Relaxed structures: I4/m Ti4O5(001) on P4/nmm LaCuOS(001)

2 cells of Ti4O5(001) on 5 of LaCuOS(001), with [110] along [120]; the film is strained by −4.9% and −4.9% in the plane and +3.9% along its normal. The learned potential PET-MAD placed the film on the substrate, for up to three pairs of terminations. DFT then relaxed up to 6 Å on each side of the interface, with the rest of the substrate held and the rest of the film rigid, and the same atoms of each slab alone.

The interface (30 Cu, 30 La, 90 O, 30 S and 48 Ti atoms), relaxed in r2SCAN+rVV10:
228
Lattice="3.9645 7.929 0 -7.929 3.9645 0 0 0 51.2" pbc="T T F"
Cu -3.971 3.955 6.833
Cu -0.006 3.955 6.833
Cu -3.971 7.919 6.833
Cu -0.006 7.919 6.833
Cu 3.958 7.919 6.833
S 0.002 1.972 7.617
S -3.963 5.936 7.617
S 0.002 5.936 7.617
S -3.963 9.901 7.617
S 0.002 9.901 7.617
La -5.944 3.966 9.37
La -1.98 3.966 9.37
La -5.944 7.93 9.37
La -1.98 7.93 9.37
La 1.984 7.93 9.37
O -1.981 1.983 10.627
O -7.927 3.965 10.608
O -3.962 3.965 10.608
O 0.003 3.965 10.608
O -5.945 5.948 10.627
O -1.981 5.948 10.627
O 1.984 5.948 10.627
O -3.962 7.929 10.608
O 0.003 7.929 10.608
O -1.981 9.912 10.627
La -3.963 1.982 11.888
La 0.002 1.982 11.888
La -3.963 5.947 11.888
La 0.002 5.947 11.888
La -3.963 9.911 11.888
S -5.947 3.965 13.481
S -1.982 3.965 13.481
S 1.982 3.965 13.481
S -1.982 7.929 13.481
S 1.982 7.929 13.481
Cu 0 0 14.828
Cu -1.982 1.982 14.828
Cu -3.965 3.965 14.828
Cu 0 3.965 14.828
Cu -5.947 5.947 14.828
Cu -1.982 5.947 14.828
Cu 1.982 5.947 14.828
Cu -3.965 7.929 14.828
Cu 0 7.929 14.828
Cu -1.982 9.911 14.828
S -3.964 1.982 16.176
S 0 1.982 16.176
S -3.965 5.947 16.176
S 0 5.947 16.176
S -3.965 9.911 16.176
La -5.947 3.965 17.794
La -1.982 3.965 17.794
La 1.982 3.965 17.794
La -1.982 7.929 17.794
La 1.982 7.929 17.794
O 0 0 19.061
O -1.982 1.982 19.061
O -3.965 3.965 19.061
O 0 3.965 19.061
O -5.947 5.947 19.061
O -1.982 5.947 19.061
O 1.982 5.947 19.061
O -3.965 7.929 19.061
O 0 7.929 19.061
O -1.982 9.911 19.061
La -3.964 1.982 20.326
La 0 1.982 20.326
La -3.965 5.947 20.326
La 0 5.947 20.326
La -3.965 9.911 20.326
S -5.947 3.965 21.945
S -1.982 3.965 21.945
S 1.982 3.965 21.945
S -1.982 7.929 21.945
S 1.982 7.929 21.945
Cu 0 0 23.293
Cu -1.982 1.982 23.293
Cu -3.965 3.965 23.293
Cu 0 3.965 23.293
Cu -5.947 5.947 23.293
Cu -1.982 5.947 23.293
Cu 1.982 5.947 23.293
Cu -3.965 7.929 23.293
Cu 0 7.929 23.293
Cu -1.982 9.911 23.293
S -3.964 1.982 24.64
S 0 1.982 24.64
S -3.965 5.947 24.64
S 0 5.947 24.64
S -3.965 9.911 24.64
La -1.951 3.962 26.232
La -1.985 7.949 26.244
La -5.987 3.976 26.262
La 1.967 3.976 26.3
La 1.988 7.894 26.282
O -3.969 3.965 27.439
O -1.954 1.97 27.499
O -1.964 5.958 27.483
O -3.966 7.948 27.535
O -0.004 7.918 27.524
O -2.002 9.919 27.539
O -0.001 3.971 27.557
O 1.975 5.94 27.621
O -5.984 5.952 27.566
O 3.948 7.919 27.573
La -3.933 1.998 28.718
La -3.935 5.927 28.713
La -0.047 5.951 28.846
La -0.04 1.989 28.858
La -3.95 9.915 28.854
S -1.975 3.958 30.387
S -6.106 3.968 30.501
S 1.871 3.994 30.635
S -2.021 7.839 30.564
S 1.969 8.025 30.68
Cu -5.199 5.864 31.358
Cu -1.333 9.878 31.364
Cu -2.695 2.141 31.476
Cu -2.758 5.758 31.472
Cu 1.976 6.033 31.485
Ti -6.126 3.678 32.96
Ti -5.889 7.806 33.034
Ti -2.147 8.099 33.065
O -6.166 5.865 33.479
O -0.183 7.826 33.531
O -2.127 1.988 33.602
O 1.846 5.777 33.554
O -2.183 5.981 33.63
O 3.94 7.887 33.589
O 0.051 3.932 33.696
Ti -4.132 5.849 33.725
Ti -0.152 9.783 33.717
Ti -0.237 5.888 33.822
Ti 1.903 7.82 33.753
O -4.118 7.88 33.85
Ti -0.184 1.981 33.857
O -4.382 3.867 33.86
O -2.171 9.867 33.98
Ti 1.891 5.995 35.611
Ti -2.131 1.941 35.707
Ti -2.129 5.869 35.712
O -2.12 7.811 35.742
Ti 3.801 7.81 35.653
O -2.143 3.908 35.76
Ti -0.166 3.869 35.796
O 1.785 3.945 35.835
Ti -4.109 3.986 35.813
O -0.171 9.843 35.818
O -0.036 1.868 35.855
O -4.197 5.939 35.906
O -0.111 5.925 35.864
Ti -4.17 7.913 35.906
O 1.752 7.929 35.906
O -4.114 9.852 35.873
O -6.089 3.871 35.986
Ti -2.169 9.765 36.007
O 1.86 5.852 37.812
Ti -2.105 7.967 37.827
O -2.112 1.934 37.923
Ti -0.118 2.013 37.887
O -4.049 3.847 37.866
Ti 1.839 3.888 37.909
O -2.182 5.897 37.864
O 3.769 7.898 37.875
Ti -0.156 9.798 37.936
Ti -6.132 3.978 38.015
O -0.228 3.98 37.98
O -6.106 5.917 37.956
Ti -0.19 5.95 38.037
O -4.093 7.886 38.016
O -0.163 7.872 37.952
Ti -4.168 5.817 38.091
Ti 1.788 7.809 38.09
O -2.217 9.935 38.096
Ti -4.131 4.019 39.903
Ti 1.816 6.001 39.903
O -0.079 1.896 39.953
O -2.165 3.923 40.031
O 1.788 3.961 40.032
Ti -2.205 5.877 39.968
O -2.061 7.843 39.953
Ti 3.742 7.859 39.968
O -4.148 9.87 40.031
O -0.194 9.908 40.032
Ti -2.136 1.974 40.124
O -6.128 3.894 40.129
O -0.181 5.877 40.129
Ti -4.119 7.921 40.124
Ti -0.218 3.829 40.188
O -4.262 5.96 40.205
O 1.684 7.942 40.205
Ti -2.2 9.776 40.188
Ti -0.222 2.033 42.082
O -4.128 3.904 42.052
O -2.238 5.924 42.119
O 1.818 5.887 42.052
O 3.709 7.906 42.119
Ti -2.205 7.98 42.082
O -2.232 1.986 42.188
O -0.4 4.002 42.18
O -6.193 5.936 42.199
O -4.215 7.932 42.188
O -0.246 7.918 42.199
O -2.382 9.949 42.18
Ti 1.699 3.931 42.27
Ti -6.17 3.991 42.323
Ti -0.223 5.973 42.323
Ti -0.283 9.878 42.27
Ti -4.236 5.855 42.359
Ti 1.711 7.837 42.359
Ti -0.231 3.91 44.129
Ti -4.298 4.047 44.124
Ti -2.22 5.942 44.125
Ti 1.649 6.029 44.124
Ti 3.727 7.925 44.125
Ti -2.213 9.856 44.129
Ti -2.345 1.944 44.152
Ti -4.328 7.891 44.152
O -0.32 1.953 44.277
O -2.302 7.899 44.277
O 1.683 3.971 44.416
O -0.299 9.918 44.416
O -6.239 3.932 44.468
O -2.253 3.951 44.505
O -0.292 5.915 44.468
O -4.223 5.988 44.501
O 1.724 7.97 44.501
O -4.236 9.898 44.505

The strained slab of I4/m Ti4O5(001) alone (60 O and 48 Ti atoms), relaxed in r2SCAN+rVV10:
108
Lattice="3.9645 7.929 0 -7.929 3.9645 0 0 0 24" pbc="T T F"
O -6.277 5.902 6.385
O -0.33 7.885 6.385
O -2.374 5.9 6.526
O 3.573 7.883 6.528
O -2.267 1.924 6.599
O -4.331 3.872 6.569
O -0.304 3.938 6.593
O 1.615 5.854 6.57
O -4.25 7.871 6.599
O -2.287 9.884 6.594
Ti -0.328 1.979 6.84
Ti -6.379 3.903 6.828
Ti 1.729 3.927 6.847
Ti -4.293 5.822 6.829
Ti -0.432 5.885 6.827
Ti 1.654 7.805 6.829
Ti -2.31 7.925 6.84
Ti -0.253 9.873 6.847
Ti -2.273 5.867 8.65
Ti -2.358 1.993 8.695
Ti -0.396 3.928 8.696
Ti -4.256 3.953 8.66
Ti 1.691 5.935 8.661
Ti 3.673 7.849 8.651
Ti -4.34 7.939 8.696
Ti -2.378 9.875 8.696
O -0.286 1.925 8.842
O -2.325 3.93 8.833
O -2.268 7.872 8.842
O -4.307 9.876 8.833
O 1.596 3.868 8.871
O -6.24 3.996 8.874
O -4.324 5.949 8.866
O -0.293 5.978 8.874
O 1.622 7.931 8.867
O -0.386 9.815 8.871
O -4.249 3.892 10.812
O -2.346 5.92 10.84
O 1.698 5.874 10.812
O 3.601 7.902 10.84
O -2.281 1.964 10.902
Ti -0.303 2.02 10.932
O -0.35 4.001 10.936
O -6.277 5.933 10.932
O -4.263 7.911 10.902
O -0.33 7.915 10.932
Ti -2.285 7.967 10.932
O -2.333 9.948 10.937
Ti 1.7 3.906 10.979
Ti -6.308 4.004 11.03
Ti -0.361 5.986 11.03
Ti -0.282 9.852 10.979
Ti -4.328 5.846 11.079
Ti 1.619 7.828 11.079
O -0.245 1.919 12.937
Ti -4.296 4.042 12.887
Ti 1.651 6.024 12.887
O -2.227 7.866 12.937
O -2.331 3.946 13.014
O 1.623 3.984 13.015
Ti -2.37 5.9 12.952
Ti 3.577 7.882 12.952
O -4.313 9.893 13.014
O -0.359 9.931 13.015
Ti -2.302 1.998 13.108
O -6.293 3.917 13.113
O -0.346 5.9 13.113
Ti -4.284 7.944 13.108
Ti -0.384 3.852 13.171
O -4.428 5.983 13.188
O 1.519 7.965 13.188
Ti -2.366 9.799 13.171
O -4.294 3.927 15.036
O 1.653 5.91 15.036
Ti -0.388 2.056 15.066
O -2.403 5.947 15.102
O 3.544 7.929 15.102
Ti -2.37 8.003 15.066
O -2.398 2.009 15.171
O -0.565 4.025 15.164
O -6.358 5.959 15.182
O -0.411 7.942 15.182
O -4.38 7.955 15.171
O -2.547 9.972 15.164
Ti -6.335 4.014 15.307
Ti 1.533 3.954 15.254
Ti -4.401 5.878 15.343
Ti -0.389 5.996 15.307
Ti 1.546 7.86 15.343
Ti -0.449 9.901 15.254
Ti -2.511 1.967 17.135
Ti -0.396 3.933 17.113
Ti -4.463 4.07 17.108
Ti -2.386 5.965 17.109
Ti 1.484 6.053 17.108
Ti -4.493 7.914 17.135
Ti 3.561 7.948 17.109
Ti -2.379 9.879 17.113
O -0.485 1.976 17.261
O -2.468 7.923 17.261
O 1.518 3.995 17.4
O -0.464 9.941 17.4
O -6.404 3.955 17.451
O -2.419 3.975 17.488
O -0.457 5.938 17.451
O -4.388 6.011 17.485
O 1.558 7.994 17.485
O -4.401 9.921 17.488
